Relaxed structures from a DFT study of interstitial Se inside the layer in free-standing monolayer MoSSe (Janus 2H)

They can include metastable forms and reference structures, such as a clean host or a free molecule. Learned potentials proposed many of the starting structures, and made any amorphous part.

A slab (Mo36S36Se37, charge -1, net moment 3 μB), relaxed in HSE06:
109
Lattice="19.289 0 0 -9.6445 16.7047 0 0 0 19" pbc="T T F"
Se 10.015 12.52 7.457
Se 7.817 16.333 7.458
Se -7.866 15.877 7.618
Se 0.016 2.111 7.692
Se -6.202 12.879 7.691
Se 3.267 1.933 7.801
Se -4.731 15.783 7.8
Se 6.469 1.879 7.899
Se 15.989 1.963 7.887
Se -1.633 4.732 7.874
Se 1.633 4.738 7.857
Se 4.852 4.678 7.91
Se 14.443 4.665 7.948
Se -3.207 7.428 7.921
Se 12.869 7.39 7.948
Se 0.01 7.462 7.907
Se 3.226 7.454 7.932
Se -4.756 10.14 7.873
Se 11.302 10.079 7.887
Se -1.57 10.198 7.906
Se -3.118 12.965 7.856
Se 0.031 12.986 7.932
Se -1.56 15.783 7.91
Se 9.659 1.864 7.961
Se 12.84 1.856 7.983
Se 8.051 4.649 7.962
Se 11.247 4.637 7.982
Se 6.431 7.427 7.977
Se 9.635 7.407 7.983
Se 1.622 10.216 7.956
Se 4.812 10.212 8.019
Se 7.953 10.181 8.007
Se 3.213 12.982 8.02
Se 4.758 15.718 8.008
Se 1.611 15.776 7.977
Se 6.451 13.006 8.231
Se 9.207 14.597 8.547
Mo -0.031 0.251 9.273
Mo -7.836 13.769 9.272
Mo 3.259 0.026 9.416
Mo 1.618 2.843 9.476
Mo -1.594 2.859 9.509
Mo -6.358 11.11 9.508
Mo 9.698 11.056 9.55
Mo -4.767 13.899 9.475
Mo 9.638 0.004 9.637
Mo 16.033 0.087 9.551
Mo 4.827 2.796 9.554
Mo 8.037 2.784 9.626
Mo 14.451 2.836 9.643
Mo -3.215 5.592 9.61
Mo 0.003 5.599 9.565
Mo 3.22 5.583 9.587
Mo 6.43 5.561 9.638
Mo -4.801 8.34 9.61
Mo 1.599 8.35 9.621
Mo 11.29 8.312 9.644
Mo -1.599 8.357 9.602
Mo -3.188 11.123 9.564
Mo -0.007 11.131 9.62
Mo -1.593 13.917 9.586
Mo -3.203 16.703 9.553
Mo 12.839 0.007 9.673
Mo 11.244 2.788 9.662
Mo 9.644 5.559 9.663
Mo 12.865 5.571 9.654
Mo 4.797 8.324 9.66
Mo 8.033 8.331 9.673
Mo 3.173 11.112 9.691
Mo 1.569 13.913 9.66
Mo 6.355 11.064 9.78
Mo 4.721 13.892 9.781
Mo 7.699 13.729 10.218
S -8.099 15.741 10.739
S 3.184 1.822 10.991
S 0.027 1.894 10.976
S -6.384 12.996 10.975
S 9.834 12.952 10.994
S -4.867 15.766 10.991
S 8.098 15.964 10.997
S 6.398 1.837 11.092
S 16.113 1.911 11.078
S 1.604 4.63 11.061
S 4.8 4.614 11.111
S -1.584 4.652 11.086
S -3.196 7.435 11.131
S -0.008 7.413 11.12
S 3.182 7.389 11.146
S -4.801 10.222 11.085
S -1.621 10.207 11.119
S 11.319 10.214 11.078
S -3.226 12.994 11.06
S -0.048 12.982 11.145
S -1.642 15.77 11.11
S 9.623 1.853 11.161
S 12.861 1.876 11.175
S 8.024 4.623 11.161
S 11.255 4.642 11.178
S 14.488 4.669 11.163
S 6.417 7.396 11.174
S 9.663 7.416 11.175
S 12.895 7.428 11.163
S 4.731 10.111 11.227
S 1.555 10.178 11.168
S 8.103 10.195 11.166
S 3.083 12.962 11.227
S 1.576 15.779 11.174
S 4.843 15.842 11.167
S 6.053 12.775 11.543

A slab (Mo36S36Se37, charge -2, net moment 2 μB), relaxed in r2SCAN+rVV10:
109
Lattice="19.4219 0 0 -9.7109 16.8198 0 0 0 19" pbc="T T F"
Se 7.934 16.495 7.418
Se 10.046 12.627 7.457
Se -7.918 15.986 7.629
Se 0.039 2.144 7.699
Se -6.282 12.986 7.721
Se 3.299 1.945 7.817
Se -4.761 15.89 7.83
Se 6.525 1.883 7.923
Se 16.121 1.982 7.868
Se 4.891 4.707 7.922
Se -1.642 4.777 7.876
Se 1.65 4.783 7.864
Se -3.24 7.492 7.934
Se -0.001 7.522 7.919
Se 3.243 7.513 7.94
Se -4.809 10.224 7.896
Se 11.363 10.166 7.895
Se -1.599 10.276 7.933
Se -3.16 13.06 7.891
Se -1.563 15.883 7.948
Se 12.95 1.838 8.003
Se 9.742 1.857 7.99
Se 8.116 4.671 7.974
Se 11.334 4.655 7.995
Se 14.543 4.701 7.951
Se 12.951 7.449 7.957
Se 6.473 7.476 7.977
Se 9.706 7.454 7.989
Se 1.612 10.285 7.979
Se 4.83 10.291 8.028
Se 8.008 10.251 7.992
Se 0.018 13.073 7.974
Se 3.21 13.051 8.048
Se 4.829 15.776 8.049
Se 1.645 15.864 8.021
Se 6.464 13.117 8.211
Se 9.219 14.72 8.59
Mo -0.003 0.276 9.293
Mo -7.942 13.876 9.299
Mo 3.282 0.029 9.444
Mo -1.597 2.892 9.516
Mo 1.643 2.881 9.497
Mo -6.43 11.198 9.536
Mo -4.823 13.999 9.516
Mo 16.216 0.117 9.558
Mo 4.87 2.815 9.579
Mo -3.239 5.639 9.623
Mo 0.002 5.645 9.58
Mo 3.247 5.63 9.603
Mo -4.848 8.403 9.633
Mo -1.622 8.418 9.627
Mo 1.6 8.403 9.644
Mo 9.733 11.134 9.555
Mo -3.23 11.203 9.601
Mo -1.62 14.007 9.634
Mo -3.22 16.816 9.593
Mo 8.104 2.798 9.654
Mo 11.342 2.795 9.688
Mo 14.567 2.859 9.654
Mo 6.481 5.599 9.652
Mo 9.718 5.592 9.679
Mo 12.956 5.614 9.67
Mo 4.831 8.383 9.67
Mo 8.086 8.39 9.677
Mo 11.361 8.376 9.66
Mo -0.025 11.199 9.661
Mo 3.17 11.175 9.725
Mo 1.574 13.986 9.715
Mo 0.008 16.811 9.681
Mo 3.251 16.805 9.71
Mo 6.411 11.15 9.776
Mo 4.73 13.873 9.846
Mo 7.571 14.026 10.196
S -8.151 15.859 10.784
S 3.212 1.845 11.022
S 0.04 1.936 10.998
S -6.478 13.096 11.01
S 9.753 13.08 10.97
S -4.905 15.88 11.034
S 8.182 16.151 11.034
S 6.451 1.854 11.129
S 16.238 1.944 11.102
S -1.596 4.692 11.104
S 1.62 4.678 11.086
S 4.84 4.653 11.135
S -0.017 7.463 11.148
S -4.861 10.295 11.121
S 11.363 10.298 11.101
S -3.274 13.082 11.109
S 9.708 1.863 11.198
S 12.983 1.876 11.202
S 8.087 4.657 11.187
S 11.343 4.67 11.202
S 14.59 4.703 11.181
S 3.209 7.445 11.168
S -3.23 7.487 11.159
S 6.464 7.452 11.19
S 9.723 7.468 11.192
S 12.973 7.482 11.189
S 1.549 10.229 11.21
S 4.779 10.181 11.24
S -1.653 10.271 11.162
S 8.152 10.266 11.18
S -0.068 13.059 11.2
S -1.649 15.876 11.16
S 1.616 15.879 11.222
S 4.942 15.904 11.174
S 3.078 13 11.307
S 6.14 12.819 11.582

A slab (Mo36S36Se37, charge -2), relaxed in r2SCAN+rVV10:
109
Lattice="19.4219 0 0 -9.7109 16.8198 0 0 0 19" pbc="T T F"
Se 10.048 12.778 7.402
Se 7.998 16.327 7.402
Se 0.033 2.085 7.691
Se -6.27 13.002 7.69
Se -7.927 15.981 7.654
Se 3.293 1.939 7.8
Se 16.145 1.901 7.841
Se -1.636 4.737 7.828
Se 1.646 4.754 7.837
Se -4.808 10.23 7.828
Se 11.338 10.227 7.84
Se -3.152 13.064 7.836
Se -4.767 15.898 7.8
Se 12.947 1.837 7.921
Se 6.515 1.892 7.877
Se 9.731 1.868 7.915
Se 4.883 4.713 7.889
Se 8.102 4.689 7.915
Se 11.324 4.669 7.91
Se 14.553 4.68 7.871
Se -3.233 7.477 7.863
Se 0.004 7.502 7.876
Se 3.237 7.504 7.915
Se 6.461 7.501 7.949
Se 9.683 7.49 7.922
Se 12.948 7.459 7.871
Se -1.593 10.268 7.875
Se 1.62 10.279 7.943
Se 0.025 13.067 7.914
Se -1.569 15.888 7.888
Se 1.634 15.861 7.948
Se 4.83 10.288 8.029
Se 7.986 10.306 7.975
Se 3.233 13.055 8.029
Se 4.826 15.779 7.974
Se 6.467 13.078 8.202
Se 9.27 14.696 8.799
Mo -0.012 0.245 9.32
Mo -7.886 13.884 9.319
Mo 3.292 0.031 9.441
Mo 6.498 0.004 9.546
Mo 16.205 0.02 9.531
Mo 4.872 2.822 9.547
Mo -1.599 2.857 9.484
Mo 1.635 2.861 9.482
Mo -0.005 5.624 9.54
Mo -6.417 11.202 9.483
Mo -3.224 11.199 9.539
Mo 9.74 11.22 9.531
Mo -4.797 14.001 9.481
Mo 9.72 0.003 9.61
Mo 8.107 2.811 9.593
Mo 11.339 2.805 9.604
Mo 14.569 2.833 9.574
Mo -3.243 5.62 9.553
Mo 3.236 5.62 9.575
Mo 6.482 5.612 9.611
Mo 9.718 5.613 9.605
Mo 12.956 5.611 9.579
Mo -4.846 8.398 9.553
Mo -1.627 8.405 9.568
Mo 1.591 8.395 9.609
Mo 8.082 8.416 9.637
Mo 11.357 8.397 9.574
Mo -0.026 11.196 9.609
Mo -1.607 14.008 9.574
Mo 3.237 16.807 9.636
Mo 4.813 8.375 9.656
Mo 3.164 11.17 9.702
Mo 1.568 13.996 9.656
Mo 6.348 11.167 9.816
Mo 4.753 13.931 9.816
Mo 7.686 13.782 10.172
S -8.12 15.869 10.823
S 0.023 1.924 10.995
S 3.224 1.854 11.007
S 16.223 1.892 11.04
S 11.369 10.3 11.04
S 9.863 13.034 11.045
S -6.414 13.074 10.993
S -4.875 15.88 11.007
S 8.126 16.04 11.046
S 6.468 1.865 11.082
S 9.716 1.877 11.126
S 12.972 1.883 11.121
S -1.617 4.675 11.055
S 1.608 4.668 11.058
S 4.846 4.66 11.1
S 8.103 4.672 11.126
S 11.346 4.681 11.118
S 14.581 4.686 11.098
S 3.188 7.431 11.144
S -3.243 7.472 11.086
S -0.035 7.45 11.102
S 9.736 7.489 11.122
S 12.967 7.481 11.098
S -4.852 10.278 11.054
S -1.657 10.261 11.102
S 8.158 10.289 11.148
S -3.245 13.074 11.057
S -0.063 13.061 11.144
S -1.633 15.882 11.1
S 4.897 15.937 11.149
S 6.474 7.461 11.156
S 1.53 10.227 11.174
S 4.73 10.165 11.25
S 3.076 13.03 11.25
S 1.606 15.892 11.155
S 6.067 12.847 11.598

A slab (Mo36S36Se37), relaxed in r2SCAN+rVV10:
109
Lattice="19.4219 0 0 -9.7109 16.8198 0 0 0 19" pbc="T T F"
Se 0.003 1.882 6.867
Se 3.237 1.869 6.881
Se 6.474 1.868 6.881
Se 9.711 1.868 6.88
Se 12.949 1.869 6.878
Se 16.184 1.883 6.864
Se -1.618 4.674 6.883
Se 1.619 4.676 6.882
Se 4.855 4.672 6.882
Se 8.092 4.671 6.881
Se 11.33 4.672 6.88
Se 14.566 4.677 6.88
Se -3.236 7.477 6.884
Se -0.001 7.476 6.885
Se 3.236 7.476 6.883
Se 6.473 7.474 6.88
Se 9.711 7.474 6.88
Se 12.949 7.476 6.882
Se -4.853 10.279 6.884
Se -1.618 10.279 6.886
Se 1.617 10.279 6.884
Se 4.851 10.275 6.879
Se 8.092 10.278 6.878
Se 11.334 10.275 6.879
Se -6.471 13.081 6.883
Se -3.236 13.081 6.884
Se 0 13.081 6.884
Se 3.235 13.081 6.881
Se 6.464 13.072 6.862
Se 9.724 13.071 6.863
Se -8.079 15.88 6.866
Se -4.851 15.884 6.882
Se -1.619 15.884 6.883
Se 1.615 15.884 6.879
Se 4.844 15.881 6.863
Se 8.094 15.885 6.891
Mo 16.158 0.016 8.55
Mo 8.093 13.983 8.549
Mo 0.028 0.015 8.553
Mo 6.475 0 8.573
Mo 9.711 0 8.572
Mo 1.615 2.806 8.57
Mo 4.856 2.803 8.572
Mo 8.093 2.803 8.571
Mo 11.33 2.803 8.569
Mo 14.571 2.807 8.567
Mo 17.804 2.798 8.567
Mo -3.238 5.607 8.573
Mo 0.001 5.607 8.574
Mo 3.238 5.607 8.573
Mo 6.474 5.606 8.571
Mo 9.711 5.606 8.57
Mo 12.947 5.607 8.572
Mo -4.855 8.41 8.574
Mo -1.619 8.41 8.576
Mo 1.618 8.41 8.575
Mo 4.856 8.409 8.572
Mo 8.092 8.409 8.569
Mo 11.329 8.409 8.571
Mo -6.474 11.212 8.573
Mo -3.237 11.213 8.576
Mo 0.001 11.214 8.576
Mo 3.238 11.213 8.572
Mo 6.47 11.214 8.566
Mo 9.715 11.213 8.566
Mo -4.854 14.017 8.574
Mo -1.618 14.016 8.575
Mo 1.618 14.018 8.572
Mo 4.861 14.019 8.565
Mo 11.325 14.018 8.566
Mo -6.473 16.816 8.569
Mo 3.238 16.816 8.566
S 8.092 15.882 10.049
S 0.002 1.864 10.091
S 3.235 1.868 10.092
S 6.474 1.87 10.096
S 9.713 1.869 10.094
S 12.951 1.868 10.089
S 16.182 1.864 10.088
S -1.619 4.666 10.093
S 1.619 4.672 10.096
S 4.856 4.671 10.095
S 8.093 4.672 10.094
S 11.329 4.671 10.093
S 14.566 4.672 10.094
S -3.238 7.474 10.098
S 0 7.475 10.099
S 3.238 7.476 10.096
S 6.475 7.475 10.094
S 9.71 7.475 10.093
S 12.947 7.475 10.095
S -4.856 10.279 10.098
S -1.618 10.279 10.099
S 1.62 10.28 10.098
S 4.857 10.279 10.094
S 8.092 10.28 10.089
S 11.328 10.278 10.094
S -6.479 13.084 10.093
S -3.237 13.083 10.099
S 0.002 13.083 10.098
S 3.243 13.086 10.091
S 6.48 13.081 10.088
S 9.706 13.08 10.088
S -8.095 15.888 10.09
S -4.855 15.886 10.095
S -1.618 15.886 10.096
S 1.62 15.887 10.093
S 4.86 15.89 10.087
Se 8.085 15.88 12.138

A slab (Mo36S36Se37), relaxed in HSE06:
109
Lattice="19.289 0 0 -9.6445 16.7047 0 0 0 19" pbc="T T F"
Se 0.003 1.867 6.868
Se 3.214 1.856 6.879
Se 6.43 1.856 6.879
Se 9.645 1.855 6.878
Se 12.861 1.856 6.878
Se 16.073 1.868 6.867
Se -1.607 4.642 6.881
Se 1.608 4.644 6.88
Se 4.822 4.64 6.879
Se 8.037 4.639 6.879
Se 11.252 4.64 6.878
Se 14.466 4.645 6.878
Se -3.214 7.425 6.882
Se 0 7.425 6.882
Se 3.214 7.425 6.881
Se 6.429 7.424 6.879
Se 9.645 7.424 6.879
Se 12.86 7.425 6.88
Se -4.82 10.208 6.882
Se -1.607 10.208 6.883
Se 1.606 10.208 6.882
Se 4.819 10.206 6.879
Se 8.037 10.208 6.878
Se 11.256 10.205 6.879
Se -6.427 12.991 6.881
Se -3.213 12.991 6.882
Se 0 12.992 6.881
Se 3.214 12.992 6.881
Se 6.421 12.984 6.866
Se 9.655 12.983 6.866
Se -8.026 15.772 6.868
Se -4.818 15.775 6.879
Se -1.607 15.775 6.88
Se 1.604 15.775 6.878
Se 4.813 15.772 6.867
Se 8.038 15.776 6.894
Mo 0.026 0.014 8.549
Mo 16.05 0.014 8.547
Mo 8.037 13.89 8.547
Mo 6.431 0 8.562
Mo 9.645 0 8.562
Mo 1.605 2.787 8.56
Mo 4.823 2.784 8.561
Mo 8.038 2.784 8.561
Mo 11.253 2.784 8.56
Mo 14.471 2.787 8.558
Mo 17.682 2.779 8.559
Mo -3.216 5.569 8.563
Mo 0.001 5.569 8.563
Mo 3.216 5.568 8.562
Mo 6.43 5.568 8.561
Mo 9.645 5.567 8.561
Mo 12.859 5.568 8.562
Mo -4.822 8.352 8.564
Mo -1.607 8.352 8.565
Mo 1.607 8.353 8.564
Mo 4.823 8.351 8.562
Mo 8.037 8.352 8.561
Mo 11.252 8.351 8.562
Mo -6.429 11.135 8.563
Mo -3.214 11.137 8.565
Mo 0.001 11.137 8.565
Mo 3.215 11.135 8.563
Mo 6.426 11.137 8.558
Mo 9.649 11.136 8.559
Mo -4.821 13.921 8.563
Mo -1.607 13.92 8.564
Mo 1.607 13.921 8.562
Mo 4.827 13.922 8.558
Mo 11.248 13.922 8.559
Mo -6.429 16.701 8.56
Mo 3.215 16.7 8.558
S 8.036 15.774 10.041
S 0.003 1.854 10.075
S 3.214 1.855 10.075
S 6.43 1.857 10.077
S 9.646 1.856 10.077
S 12.862 1.855 10.073
S 16.072 1.854 10.073
S -1.608 4.636 10.076
S 1.608 4.641 10.078
S 4.823 4.639 10.077
S 8.038 4.639 10.077
S 11.252 4.639 10.077
S 14.466 4.64 10.077
S -3.215 7.423 10.08
S 0 7.424 10.08
S 3.216 7.424 10.078
S 6.431 7.424 10.077
S 9.644 7.423 10.077
S 12.858 7.424 10.079
S -4.822 10.208 10.08
S -1.607 10.208 10.081
S 1.608 10.209 10.08
S 4.823 10.208 10.078
S 8.037 10.209 10.075
S 11.252 10.207 10.078
S -6.433 12.994 10.076
S -3.214 12.993 10.08
S 0.001 12.994 10.08
S 3.219 12.995 10.076
S 6.433 12.99 10.075
S 9.642 12.989 10.074
S -8.036 15.779 10.075
S -4.821 15.777 10.078
S -1.607 15.777 10.078
S 1.608 15.777 10.077
S 4.824 15.78 10.073
Se 8.03 15.773 12.134

A slab (Mo36S36Se37, charge +1, net moment 1 μB), relaxed in HSE06:
109
Lattice="19.289 0 0 -9.6445 16.7047 0 0 0 19" pbc="T T F"
Se 6.425 1.846 7.327
Se 9.645 1.846 7.317
Se 12.865 1.846 7.328
Se 3.21 1.86 7.348
Se 16.079 1.86 7.349
Se 8.035 4.642 7.313
Se 11.254 4.642 7.313
Se -1.606 4.665 7.33
Se 1.606 4.665 7.33
Se 4.816 4.656 7.315
Se 14.473 4.656 7.316
Se 0 7.465 7.347
Se 0 1.854 7.379
Se 6.426 7.449 7.36
Se 9.645 7.441 7.366
Se 12.863 7.449 7.36
Se -3.223 7.468 7.354
Se 3.223 7.468 7.353
Se -1.623 10.248 7.385
Se 1.623 10.248 7.385
Se -4.869 10.265 7.449
Se 4.869 10.265 7.449
Se -3.248 13.011 7.423
Se 0 13.009 7.384
Se 3.248 13.011 7.424
Se -4.837 15.758 7.41
Se -1.614 15.771 7.36
Se 1.615 15.771 7.36
Se 4.837 15.758 7.411
Se 8.067 10.251 7.538
Se 11.222 10.251 7.539
Se -8.05 15.751 7.505
Se 8.05 15.752 7.505
Se -6.5 13.028 7.561
Se 6.501 13.028 7.562
Se 9.644 12.97 7.823
Mo 6.437 0.018 9.046
Mo 9.645 0.011 9.027
Mo 12.852 0.018 9.047
Mo -1.612 2.826 9.032
Mo 1.612 2.826 9.031
Mo 4.828 2.809 9.008
Mo 8.038 2.787 8.997
Mo 11.251 2.787 8.997
Mo 14.461 2.809 9.009
Mo 9.645 5.549 9.009
Mo -3.216 5.59 9.012
Mo 0 5.597 9.015
Mo 3.216 5.59 9.011
Mo 6.424 5.56 9.006
Mo 12.866 5.561 9.007
Mo -1.608 8.373 9.043
Mo 1.608 8.373 9.043
Mo 0 0.076 9.141
Mo 3.241 0.063 9.09
Mo 16.048 0.063 9.09
Mo 8.022 8.292 9.089
Mo 11.268 8.292 9.089
Mo -4.82 8.358 9.067
Mo 4.821 8.357 9.067
Mo -3.211 11.154 9.101
Mo 0 11.154 9.066
Mo 3.211 11.154 9.101
Mo -4.812 13.943 9.15
Mo -1.605 13.938 9.071
Mo 1.606 13.938 9.071
Mo -6.427 11.146 9.211
Mo 6.427 11.146 9.212
Mo 4.813 13.943 9.151
Mo -8.005 14.035 9.332
Mo 8.005 14.035 9.332
Mo 9.644 10.985 9.366
S 6.44 1.891 10.53
S 9.644 1.875 10.521
S 12.849 1.891 10.531
S 8.034 4.624 10.517
S 11.255 4.624 10.518
S -1.61 4.683 10.535
S 1.611 4.683 10.535
S 4.821 4.652 10.525
S 14.468 4.652 10.526
S 0 7.435 10.549
S 3.24 1.945 10.559
S 16.049 1.946 10.56
S 0 1.971 10.585
S 9.644 7.336 10.578
S -3.203 7.421 10.556
S 3.203 7.42 10.556
S 6.399 7.358 10.569
S 12.89 7.358 10.57
S -4.772 10.182 10.639
S -1.591 10.209 10.587
S 1.592 10.209 10.587
S 4.772 10.181 10.639
S -3.175 13.011 10.623
S 0 13.01 10.585
S 3.175 13.011 10.624
S -4.784 15.844 10.61
S -1.594 15.81 10.563
S 1.594 15.81 10.564
S 4.784 15.844 10.611
S 7.915 10.01 10.702
S 11.373 10.01 10.702
S -6.36 13.019 10.735
S 6.361 13.019 10.735
S -7.961 16.009 10.689
S 7.961 16.009 10.69
Se 9.645 13.888 11.397
S 9.645 11.791 11.687

A slab (Mo36S36Se37, charge -1, net moment 1 μB), relaxed in HSE06:
109
Lattice="19.289 0 0 -9.6445 16.7047 0 0 0 19" pbc="T T F"
Se 6.435 1.876 7.22
Se 9.665 1.881 7.225
Se 4.813 4.657 7.225
Se 8.055 4.672 7.235
Se 3.2 7.432 7.243
Se 1.596 10.211 7.243
Se -0.002 12.995 7.226
Se -1.599 15.79 7.22
Se 1.632 15.795 7.235
Se 3.197 1.87 7.267
Se 12.884 1.876 7.268
Se 16.092 1.853 7.332
Se -1.616 4.631 7.298
Se 1.584 4.632 7.266
Se 11.271 4.671 7.268
Se 14.473 4.656 7.293
Se -3.238 7.44 7.298
Se -0.022 7.424 7.261
Se 6.428 7.444 7.255
Se 9.673 7.469 7.319
Se 12.856 7.46 7.332
Se -1.637 10.21 7.267
Se 4.828 10.224 7.29
Se -3.223 12.989 7.268
Se 3.219 13.001 7.255
Se -4.834 15.783 7.279
Se 4.863 15.799 7.319
Se -0.009 1.805 7.37
Se -4.881 10.244 7.371
Se 8.039 10.244 7.413
Se 11.229 10.256 7.446
Se 6.447 12.997 7.413
Se 8.056 15.749 7.447
Se -6.485 13.019 7.47
Se -8.052 15.733 7.469
Se 9.658 13.011 7.817
Mo 6.456 0.028 8.913
Mo 9.653 0.017 8.901
Mo 12.853 0.022 8.95
Mo 4.833 2.813 8.913
Mo 8.045 2.802 8.901
Mo 11.257 2.8 8.932
Mo 3.205 5.576 8.923
Mo 6.418 5.568 8.914
Mo 4.791 8.345 8.943
Mo 1.591 8.355 8.929
Mo -0.009 11.143 8.923
Mo 3.181 11.132 8.943
Mo -1.588 13.935 8.914
Mo 1.589 13.93 8.914
Mo 3.261 0.076 8.995
Mo -1.61 2.809 9.014
Mo 1.617 2.811 8.98
Mo 14.467 2.806 8.979
Mo -3.211 5.582 8.978
Mo -0.004 5.58 8.957
Mo 9.649 5.572 8.95
Mo 12.868 5.576 8.979
Mo 8 8.304 8.992
Mo -4.812 8.356 9.015
Mo -1.609 8.361 8.957
Mo -3.197 11.15 8.981
Mo -4.744 13.941 8.996
Mo 4.75 13.933 8.993
Mo 0.004 0.023 9.135
Mo 16.073 0.044 9.056
Mo 11.28 8.348 9.057
Mo -6.417 11.146 9.136
Mo 6.345 11.104 9.057
Mo 9.63 10.96 9.242
Mo 7.864 14.009 9.241
Mo -7.867 14.031 9.318
S 6.451 1.885 10.42
S 9.639 1.866 10.423
S 8.024 4.636 10.432
S 4.822 4.653 10.432
S 3.187 7.417 10.448
S 1.576 10.207 10.448
S 0 13.005 10.432
S -1.583 15.8 10.42
S 1.586 15.787 10.432
S 3.267 1.94 10.482
S 12.839 1.873 10.467
S 16.052 1.917 10.535
S 11.245 4.633 10.467
S -1.6 4.679 10.501
S 1.617 4.676 10.47
S 14.47 4.654 10.495
S -3.188 7.429 10.501
S 0.004 7.438 10.464
S 6.374 7.374 10.465
S 9.627 7.381 10.506
S 12.891 7.393 10.536
S -1.582 10.218 10.471
S 4.722 10.163 10.504
S -3.127 13.015 10.483
S 3.131 12.989 10.465
S -4.741 15.837 10.478
S 4.764 15.804 10.506
S 0.015 1.942 10.555
S 7.894 10.028 10.59
S -4.75 10.197 10.556
S -6.178 13.017 10.627
S 6.188 12.979 10.592
S -7.901 16.002 10.627
S 11.316 10.127 10.682
S 7.986 15.888 10.679
S 8.843 12.541 10.991
Se 10.568 13.538 11.78

A slab (Mo36S36Se37, charge +2), relaxed in rev-vdW-DF2:
109
Lattice="19.416 0 0 -9.708 16.8147 0 0 0 19" pbc="T T F"
Se -7.77 15.696 7.525
Se -1.626 4.862 7.712
Se -1.617 10.287 7.737
Se 1.619 10.275 7.74
Se -3.208 13.062 7.737
Se -0.009 13.072 7.737
Se 4.685 15.793 7.712
Se 6.47 1.878 7.78
Se 9.711 1.881 7.765
Se 12.972 1.868 7.791
Se 14.576 4.646 7.79
Se 1.626 4.736 7.793
Se 4.861 4.654 7.796
Se 8.095 4.671 7.769
Se 11.332 4.667 7.768
Se -3.259 7.52 7.754
Se 0.018 7.538 7.754
Se 3.258 7.479 7.765
Se 6.487 7.464 7.767
Se 9.71 7.467 7.768
Se 12.934 7.464 7.764
Se -4.855 10.27 7.753
Se 4.86 10.254 7.765
Se 8.108 10.277 7.796
Se 11.317 10.272 7.779
Se -6.424 13.022 7.797
Se 3.189 13.031 7.754
Se 6.42 13.039 7.793
Se -4.781 15.868 7.797
Se -1.614 15.885 7.753
Se 1.567 15.877 7.754
Se 16.304 1.797 7.931
Se 3.193 1.861 7.874
Se 0.009 2.037 7.865
Se 9.693 13.118 7.874
Se 7.95 15.789 7.865
Mo 6.524 0.012 9.495
Mo 9.691 0.002 9.47
Mo 4.875 2.788 9.52
Mo 8.097 2.807 9.483
Mo 11.333 2.8 9.479
Mo 14.574 2.796 9.519
Mo -1.587 3.232 9.547
Mo 3.252 5.636 9.497
Mo 6.486 5.605 9.485
Mo 9.714 5.601 9.477
Mo 12.949 5.6 9.479
Mo -3.251 5.682 9.488
Mo -0.001 5.715 9.494
Mo -1.621 8.445 9.461
Mo 1.633 8.438 9.468
Mo 4.869 8.399 9.479
Mo 8.097 8.395 9.485
Mo 11.325 8.398 9.482
Mo 14.552 8.421 9.469
Mo -3.224 11.208 9.458
Mo -0.002 11.211 9.452
Mo 3.217 11.182 9.468
Mo 6.454 11.181 9.496
Mo 9.731 11.198 9.519
Mo 12.959 11.158 9.494
Mo -4.78 13.969 9.48
Mo -1.61 14.002 9.458
Mo 1.584 13.996 9.461
Mo 4.759 13.958 9.494
Mo 6.117 16.574 9.547
Mo 3.163 16.789 9.488
Mo 18.129 0.744 9.611
Mo 1.649 2.954 9.568
Mo 7.976 13.91 9.568
Mo -7.955 13.988 9.553
Mo -6.384 16.709 9.554
Se -8.849 16.318 9.713
S 16.277 1.812 11.012
S 3.233 1.879 11.046
S 6.506 1.872 11.043
S 9.713 1.871 11.011
S 12.936 1.865 11.023
S 4.876 4.68 11.028
S 8.104 4.673 11.018
S 11.329 4.669 11.012
S 14.56 4.679 11.023
S -3.253 7.543 11.012
S 3.25 7.504 11.019
S 6.483 7.467 11.021
S 9.713 7.46 11.018
S 12.944 7.467 11.01
S 0.011 7.57 11.019
S 4.834 10.248 11.018
S 11.34 10.244 11.042
S -4.826 10.26 11.013
S -1.612 10.293 11
S 1.604 10.284 11.007
S 8.093 10.252 11.027
S -6.36 12.985 11.037
S -3.182 13.047 11.019
S 3.158 13.02 11.019
S -0.012 13.064 11.001
S 9.697 13.074 11.046
S -4.718 15.83 11.037
S -1.59 15.864 11.014
S 1.55 15.86 11.013
S -0.036 2.173 11.143
S 1.631 4.806 11.065
S -1.638 4.945 11.135
S 6.362 12.999 11.064
S 4.607 15.761 11.135
S 7.81 15.76 11.143
S -7.627 15.613 11.475
